Relaxed surfaces of Nb4W9Se26 (P-62c)

Miller indices refer to the conventional cell with roughly a = 12.0 Å, c = 13.5 Å. A slab's termination, or an adsorbate's site, needn't be the most stable one. Unless it was free, the lattice is the bulk crystal's, which may come from another functional.

A (0001) slab (8 Nb, 52 Se and 18 W atoms), relaxed in r2SCAN+rVV10:
78
Lattice="12.1002 0 0 -6.0501 10.479 0 0 0 24.8315" pbc="T T F"
Se 6.986 0.364 7.385
Se 3.717 1.058 7.431
Se 0.489 1.914 7.417
Se 9.325 2.69 7.431
Se 6.05 3.493 7.423
Se 2.872 4.247 7.385
Se -0.467 5.092 7.423
Se 8.292 5.868 7.385
Se 5.108 6.731 7.431
Se 1.873 7.529 7.423
Se -1.407 8.337 7.423
Se -4.637 9.098 7.417
Se 4.148 9.946 7.417
Nb 0 0 9.087
W 8.83 0.829 9.079
W 5.566 1.633 9.076
W 2.353 2.417 9.079
W -0.918 3.224 9.08
W 7.903 4.004 9.076
W 4.681 4.842 9.076
Nb 1.483 5.561 9.08
Nb -1.975 6.414 9.08
W 6.967 7.233 9.079
W 3.717 8.072 9.08
Nb 0.493 8.982 9.08
W -2.799 9.662 9.08
Se 3.716 1.055 10.721
Se 0.483 1.922 10.733
Se 9.328 2.691 10.721
Se 6.05 3.493 10.727
Se -0.466 5.096 10.728
Se 5.106 6.733 10.721
Se 1.87 7.527 10.728
Se -1.403 8.335 10.728
Se -4.627 9.1 10.733
Se 4.144 9.937 10.733
Se 6.984 0.372 10.754
Se 2.881 4.245 10.754
Se 8.286 5.862 10.754
Se 10.194 0.542 14.098
Se 1.423 1.379 14.098
Se 4.647 2.144 14.103
Se 7.92 2.952 14.103
Se -0.944 3.746 14.111
Se 2.236 4.617 14.078
Se 5.584 5.383 14.103
Se -3.169 6.234 14.078
Se 0 6.986 14.105
Se 3.278 7.788 14.111
Se 6.533 8.557 14.098
Se -2.334 9.424 14.111
Se 0.933 10.107 14.078
Nb 0 0 15.744
W 3.251 0.817 15.752
Nb 6.543 1.497 15.751
W 9.767 2.407 15.752
W 0.917 3.246 15.752
Nb 4.075 4.065 15.751
Nb 7.533 4.918 15.751
W -1.369 5.637 15.755
W 1.853 6.475 15.755
W 5.132 7.255 15.752
W -3.697 8.062 15.752
W -0.484 8.846 15.755
W 2.78 9.65 15.752
Se 10.198 0.534 17.415
Se 1.413 1.381 17.415
Se 4.643 2.142 17.409
Se 7.923 2.95 17.409
Se -0.942 3.748 17.4
Se 2.242 4.611 17.446
Se 5.584 5.387 17.409
Se -3.178 6.232 17.446
Se 0 6.986 17.408
Se 3.275 7.789 17.4
Se 6.539 8.565 17.415
Se -2.333 9.421 17.4
Se 0.936 10.115 17.446
